Relaxed crystal structures

Ca2EuO3 (P-3m1), relaxed in r2SCAN:
{"group": "P-3m1", "cell": {"a": 3.445, "c": 8.511}, "sites": [["Eu", "1a", 0, 0, 0], ["Ca", "2d", "2/3", "1/3", 0.3391], ["O", "2d", "1/3", "2/3", 0.1779], ["O", "1b", 0, 0, 0.5]]}

Ca3EuN2H2 (Pm), relaxed in r2SCAN:
{"group": "Pm", "cell": {"a": 6.199, "b": 3.572, "c": 6.251, "beta": 109.2}, "sites": [["Ca", "1a", 0, 0, 0], ["Ca", "1a", 0.4741, 0, 0.4286], ["Ca", "1b", 0.4993, 0.5, 0.0015], ["Eu", "1b", 0.9804, 0.5, 0.4432], ["N", "1a", 0.7401, 0, 0.2186], ["N", "1b", 0.2354, 0.5, 0.215], ["H", "1a", 0.2555, 0, 0.7311], ["H", "1b", 0.7292, 0.5, 0.7222]]}

Ca3EuN2H2 (R-3m), relaxed in r2SCAN:
{"group": "R-3m", "cell": {"a": 3.609, "c": 35.013}, "sites": [["Eu", "3a", 0, 0, 0], ["Ca", "3b", 0, 0, 0.5], ["Ca", "6c", 0, 0, 0.2575], ["N", "6c", 0, 0, 0.3772], ["H", "6c", 0, 0, 0.1327]]}

Ca2EuN2 (P-3m1), relaxed in r2SCAN:
{"group": "P-3m1", "cell": {"a": 3.918, "c": 6.743}, "sites": [["Eu", "1a", 0, 0, 0], ["Ca", "2d", "1/3", "2/3", 0.6516], ["N", "2d", "1/3", "2/3", 0.2451]]}

Ca3EuN2H2 (C2/m), relaxed in r2SCAN:
{"group": "C2/m", "cell": {"a": 11.938, "b": 3.613, "c": 6.167, "beta": 102.31}, "sites": [["Eu", "2a", 0, 0, 0], ["Ca", "2d", 0, 0.5, 0.5], ["Ca", "4i", 0.7618, 0, 0.22], ["N", "4i", 0.3771, 0, 0.1379], ["H", "4i", 0.1261, 0, 0.3864]]}

Ca3EuN2H2 (R3m), relaxed in r2SCAN:
{"group": "R3m", "cell": {"a": 3.574, "c": 35.495}, "sites": [["Eu", "3a", 0, 0, 0], ["Ca", "3a", 0, 0, 0.7412], ["Ca", "3a", 0, 0, 0.5017], ["Ca", "3a", 0, 0, 0.2381], ["N", "3a", 0, 0, 0.372], ["N", "3a", 0, 0, 0.8691], ["H", "3a", 0, 0, 0.1195], ["H", "3a", 0, 0, 0.6177]]}

CaEuNH (R3m), relaxed in r2SCAN:
{"group": "R3m", "cell": {"a": 3.587, "c": 18.01}, "sites": [["Eu", "3a", 0, 0, 0], ["Ca", "3a", 0, 0, 0.4802], ["N", "3a", 0, 0, 0.7412], ["H", "3a", 0, 0, 0.2338]]}

CaEuNH (P63mc), relaxed in BEEF-vdW:
{"group": "P6_3mc", "cell": {"a": 3.605, "c": 12.23}, "sites": [["Eu", "2b", "1/3", "2/3", 0], ["N", "2b", "2/3", "1/3", 0.1127], ["Ca", "2a", 0, 0, 0.2191], ["H", "2b", "1/3", "2/3", 0.3472]]}

CaEuNH (R-3m), relaxed in BEEF-vdW:
{"group": "R-3m", "cell": {"a": 3.609, "c": 36.506}, "sites": [["Eu", "6c", 0, 0, 0.3805], ["N", "6c", 0, 0, 0.0865], ["Ca", "6c", 0, 0, 0.787], ["H", "3a", 0, 0, 0], ["H", "3b", 0, 0, 0.5]]}

CaEuNH (R-3m), relaxed in r2SCAN:
{"group": "R-3m", "cell": {"a": 3.568, "c": 35.957}, "sites": [["Eu", "6c", 0, 0, 0.3801], ["N", "6c", 0, 0, 0.0861], ["Ca", "6c", 0, 0, 0.7872], ["H", "3a", 0, 0, 0], ["H", "3b", 0, 0, 0.5]]}
